Relaxed crystal structures

Al9P (P4/mmm), relaxed in r2SCAN:
{"group": "P4/mmm", "cell": {"a": 3.35, "c": 14.181}, "sites": [["Al", "1a", 0, 0, 0], ["Al", "2g", 0, 0, 0.2025], ["Al", "2g", 0, 0, 0.407], ["Al", "2h", 0.5, 0.5, 0.1016], ["Al", "2h", 0.5, 0.5, 0.3045], ["P", "1d", 0.5, 0.5, 0.5]]}

Al9P (Pmm2), relaxed in r2SCAN:
{"group": "Pmm2", "cell": {"a": 3.921, "b": 3.973, "c": 22.007}, "sites": [["Al", "1a", 0, 0, 0], ["P", "1c", 0.5, 0, 0.067], ["Al", "1d", 0.5, 0.5, 0.1399], ["Al", "1a", 0, 0, 0.1508], ["Al", "1b", 0, 0.5, 0.2325], ["Al", "1c", 0.5, 0, 0.2375], ["Al", "1a", 0, 0, 0.3277], ["Al", "1d", 0.5, 0.5, 0.3269], ["Al", "1b", 0, 0.5, 0.4182], ["Al", "1c", 0.5, 0, 0.4192], ["Al", "1a", 0, 0, 0.5109], ["Al", "1d", 0.5, 0.5, 0.5102], ["Al", "1b", 0, 0.5, 0.6018], ["Al", "1c", 0.5, 0, 0.603], ["Al", "1a", 0, 0, 0.6954], ["Al", "1d", 0.5, 0.5, 0.6933], ["Al", "1b", 0, 0.5, 0.783], ["Al", "1c", 0.5, 0, 0.7898], ["Al", "1d", 0.5, 0.5, 0.8752], ["P", "1b", 0, 0.5, 0.9408]]}

Al9P (Pm), relaxed in r2SCAN:
{"group": "Pm", "cell": {"a": 5.742, "b": 3.925, "c": 15.692, "beta": 85.31}, "sites": [["Al", "1b", 0.5, 0.5, 0], ["P", "1a", 0.7169, 0, 0.029], ["Al", "1a", -0.0323, 0, 0.1424], ["P", "1b", 0.197, 0.5, 0.1122], ["Al", "1b", 0.2839, 0.5, 0.2559], ["Al", "1b", 0.7563, 0.5, 0.2605], ["Al", "1a", 0.4852, 0, 0.3459], ["Al", "1a", 0.9921, 0, 0.339], ["Al", "1b", 0.213, 0.5, 0.4371], ["Al", "1b", 0.7187, 0.5, 0.4362], ["Al", "1a", 0.4426, 0, 0.5246], ["Al", "1a", 0.9412, 0, 0.5252], ["Al", "1b", 0.1707, 0.5, 0.6156], ["Al", "1b", 0.6678, 0.5, 0.6177], ["Al", "1a", 0.4, 0, 0.705], ["Al", "1a", 0.8963, 0, 0.7044], ["Al", "1b", 0.1226, 0.5, 0.796], ["Al", "1b", 0.6279, 0.5, 0.8019], ["Al", "1a", 0.3539, 0, 0.8807], ["Al", "1a", 0.8794, 0, 0.886]]}

Al9P (P4/m), relaxed in r2SCAN:
{"group": "P4/m", "cell": {"a": 6.279, "c": 3.989}, "sites": [["P", "1a", 0, 0, 0], ["Al", "1d", 0.5, 0.5, 0.5], ["Al", "4j", 0.1986, 0.4022, 0], ["Al", "4k", 0.7016, 0.8988, 0.5]]}

Al9P (Pmm2), relaxed in r2SCAN:
{"group": "Pmm2", "cell": {"a": 3.946, "b": 3.974, "c": 86.36}, "sites": [["Al", "1d", 0.5, 0.5, 0], ["P", "1b", 0, 0.5, 0.0164], ["Al", "1a", 0, 0, 0.0318], ["P", "1c", 0.5, 0, 0.0474], ["Al", "1d", 0.5, 0.5, 0.0628], ["P", "1b", 0, 0.5, 0.0784], ["Al", "1a", 0, 0, 0.0938], ["P", "1c", 0.5, 0, 0.1094], ["Al", "1d", 0.5, 0.5, 0.1248], ["P", "1b", 0, 0.5, 0.1404], ["Al", "1a", 0, 0, 0.1558], ["P", "1c", 0.5, 0, 0.1715], ["Al", "1d", 0.5, 0.5, 0.1868], ["P", "1b", 0, 0.5, 0.2025], ["Al", "1a", 0, 0, 0.2178], ["P", "1c", 0.5, 0, 0.2344], ["Al", "1d", 0.5, 0.5, 0.2531], ["Al", "1a", 0, 0, 0.2562], ["Al", "1b", 0, 0.5, 0.277], ["Al", "1c", 0.5, 0, 0.2781], ["Al", "1a", 0, 0, 0.301], ["Al", "1d", 0.5, 0.5, 0.3009], ["Al", "1b", 0, 0.5, 0.3241], ["Al", "1c", 0.5, 0, 0.3244], ["Al", "1a", 0, 0, 0.3476], ["Al", "1d", 0.5, 0.5, 0.3476], ["Al", "1b", 0, 0.5, 0.3709], ["Al", "1c", 0.5, 0, 0.371], ["Al", "1a", 0, 0, 0.3943], ["Al", "1d", 0.5, 0.5, 0.3943], ["Al", "1b", 0, 0.5, 0.4176], ["Al", "1c", 0.5, 0, 0.4176], ["Al", "1a", 0, 0, 0.4409], ["Al", "1d", 0.5, 0.5, 0.4409], ["Al", "1b", 0, 0.5, 0.4642], ["Al", "1c", 0.5, 0, 0.4642], ["Al", "1a", 0, 0, 0.4875], ["Al", "1d", 0.5, 0.5, 0.4875], ["Al", "1b", 0, 0.5, 0.5108], ["Al", "1c", 0.5, 0, 0.5108], ["Al", "1a", 0, 0, 0.5341], ["Al", "1d", 0.5, 0.5, 0.5341], ["Al", "1b", 0, 0.5, 0.5574], ["Al", "1c", 0.5, 0, 0.5574], ["Al", "1a", 0, 0, 0.5807], ["Al", "1d", 0.5, 0.5, 0.5807], ["Al", "1b", 0, 0.5, 0.604], ["Al", "1c", 0.5, 0, 0.604], ["Al", "1a", 0, 0, 0.6273], ["Al", "1d", 0.5, 0.5, 0.6273], ["Al", "1b", 0, 0.5, 0.6506], ["Al", "1c", 0.5, 0, 0.6506], ["Al", "1a", 0, 0, 0.6739], ["Al", "1d", 0.5, 0.5, 0.6739], ["Al", "1b", 0, 0.5, 0.6972], ["Al", "1c", 0.5, 0, 0.6972], ["Al", "1a", 0, 0, 0.7205], ["Al", "1d", 0.5, 0.5, 0.7205], ["Al", "1b", 0, 0.5, 0.7438], ["Al", "1c", 0.5, 0, 0.7438], ["Al", "1a", 0, 0, 0.7671], ["Al", "1d", 0.5, 0.5, 0.7671], ["Al", "1b", 0, 0.5, 0.7904], ["Al", "1c", 0.5, 0, 0.7905], ["Al", "1a", 0, 0, 0.8138], ["Al", "1d", 0.5, 0.5, 0.8137], ["Al", "1b", 0, 0.5, 0.837], ["Al", "1c", 0.5, 0, 0.8371], ["Al", "1a", 0, 0, 0.8604], ["Al", "1d", 0.5, 0.5, 0.8604], ["Al", "1b", 0, 0.5, 0.8837], ["Al", "1c", 0.5, 0, 0.8837], ["Al", "1a", 0, 0, 0.9071], ["Al", "1d", 0.5, 0.5, 0.9069], ["Al", "1b", 0, 0.5, 0.9303], ["Al", "1c", 0.5, 0, 0.9305], ["Al", "1a", 0, 0, 0.954], ["Al", "1d", 0.5, 0.5, 0.9535], ["Al", "1b", 0, 0.5, 0.9763], ["Al", "1c", 0.5, 0, 0.978]]}

Al9P (Cmcm), relaxed in r2SCAN:
{"group": "Cmcm", "cell": {"a": 3.852, "b": 29.269, "c": 5.764}, "sites": [["Al", "4a", 0, 0, 0], ["Al", "4c", 0, 0.3534, 0.25], ["Al", "4c", 0, 0.451, 0.25], ["Al", "4c", 0, 0.5484, 0.25], ["Al", "4c", 0, 0.6435, 0.25], ["Al", "8f", 0, 0.0984, 0.5012], ["Al", "8f", 0, 0.1978, 0.5079], ["P", "4c", 0, 0.7314, 0.25]]}

Al9P (Cmc21), no spin, relaxed in r2SCAN:
{"group": "Cmc2_1", "cell": {"a": 3.941, "b": 62.476, "c": 5.599}, "sites": [["Al", "4a", 0, 0.1796, 0.5838], ["Al", "4a", 0, 0.205, -0.0439], ["P", "4a", 0, 0.7023, 0.2099], ["Al", "4a", 0, 0.7337, 0.462], ["P", "4a", 0, 0.2359, 0.7049], ["Al", "4a", 0, 0.6625, 0.2976], ["Al", "4a", 0, 0.6584, 0.8092], ["Al", "4a", 0, 0.1379, 0.0595], ["Al", "4a", 0, 0.1368, 0.55], ["Al", "4a", 0, 0.6144, 0.3103], ["Al", "4a", 0, 0.6139, 0.8107], ["Al", "4a", 0, 0.0914, 0.0635], ["Al", "4a", 0, 0.0915, 0.5632], ["Al", "4a", 0, 0.5684, 0.3159], ["Al", "4a", 0, 0.5685, 0.8164], ["Al", "4a", 0, 0.0457, 0.0667], ["Al", "4a", 0, 0.0457, 0.5666], ["Al", "4a", 0, 0.5229, 0.3171], ["Al", "4a", 0, 0.5229, 0.8172], ["Al", "4a", 0, 0, 0.067]]}

Al9P (Pm), no spin, relaxed in r2SCAN:
{"group": "Pm", "cell": {"a": 5.686, "b": 3.916, "c": 31.1, "beta": 87.3}, "sites": [["Al", "1b", 0.501, 0.5, -0.0032], ["P", "1a", 0.744, 0, 0.0051], ["Al", "1a", 0.002, 0, 0.063], ["P", "1b", 0.2401, 0.5, 0.0593], ["Al", "1b", 0.4875, 0.5, 0.1194], ["P", "1a", 0.7237, 0, 0.1231], ["Al", "1a", -0.0475, 0, 0.1856], ["P", "1b", 0.2, 0.5, 0.1774], ["Al", "1b", 0.2978, 0.5, 0.2497], ["Al", "1b", 0.7759, 0.5, 0.2494], ["Al", "1a", 0.5127, 0, 0.2941], ["Al", "1a", 1.015, 0, 0.2917], ["Al", "1b", 0.2494, 0.5, 0.3407], ["Al", "1b", 0.7534, 0.5, 0.3398], ["Al", "1a", 0.4894, 0, 0.3851], ["Al", "1a", 0.9875, 0, 0.3848], ["Al", "1b", 0.2277, 0.5, 0.4307], ["Al", "1b", 0.7275, 0.5, 0.4312], ["Al", "1a", 0.4658, 0, 0.4768], ["Al", "1a", 0.9662, 0, 0.4767], ["Al", "1b", 0.205, 0.5, 0.5228], ["Al", "1b", 0.7054, 0.5, 0.5225], ["Al", "1a", 0.4442, 0, 0.5683], ["Al", "1a", 0.9435, 0, 0.5683], ["Al", "1b", 0.1825, 0.5, 0.6141], ["Al", "1b", 0.6822, 0.5, 0.6142], ["Al", "1a", 0.4209, 0, 0.6598], ["Al", "1a", 0.921, 0, 0.6597], ["Al", "1b", 0.1591, 0.5, 0.7057], ["Al", "1b", 0.6589, 0.5, 0.7057], ["Al", "1a", 0.3978, 0, 0.7512], ["Al", "1a", 0.8976, 0, 0.7516], ["Al", "1b", 0.1367, 0.5, 0.7972], ["Al", "1b", 0.6346, 0.5, 0.7976], ["Al", "1a", 0.3777, 0, 0.8427], ["Al", "1a", 0.8745, 0, 0.8417], ["Al", "1b", 0.1141, 0.5, 0.8882], ["Al", "1b", 0.6153, 0.5, 0.8907], ["Al", "1a", 0.3547, 0, 0.9329], ["Al", "1a", 0.8762, 0, 0.9327]]}

Al9P (Cmcm), relaxed in r2SCAN:
{"group": "Cmcm", "cell": {"a": 3.967, "b": 89.519, "c": 3.939}, "sites": [["Al", "4c", 0, 0.0101, 0.25], ["Al", "4c", 0, 0.0708, 0.25], ["Al", "4c", 0, 0.1159, 0.25], ["Al", "4c", 0, 0.1605, 0.25], ["Al", "4c", 0, 0.2053, 0.25], ["Al", "4c", 0, 0.25, 0.25], ["Al", "4c", 0, 0.2948, 0.25], ["Al", "4c", 0, 0.3397, 0.25], ["Al", "4c", 0, 0.3847, 0.25], ["Al", "4c", 0, 0.4599, 0.25], ["Al", "4c", 0, 0.5922, 0.25], ["Al", "4c", 0, 0.638, 0.25], ["Al", "4c", 0, 0.6828, 0.25], ["Al", "4c", 0, 0.7276, 0.25], ["Al", "4c", 0, 0.7724, 0.25], ["Al", "4c", 0, 0.8172, 0.25], ["Al", "4c", 0, 0.8619, 0.25], ["Al", "4c", 0, 0.9063, 0.25], ["P", "4c", 0, 0.5251, 0.25], ["P", "4c", 0, 0.9448, 0.25]]}
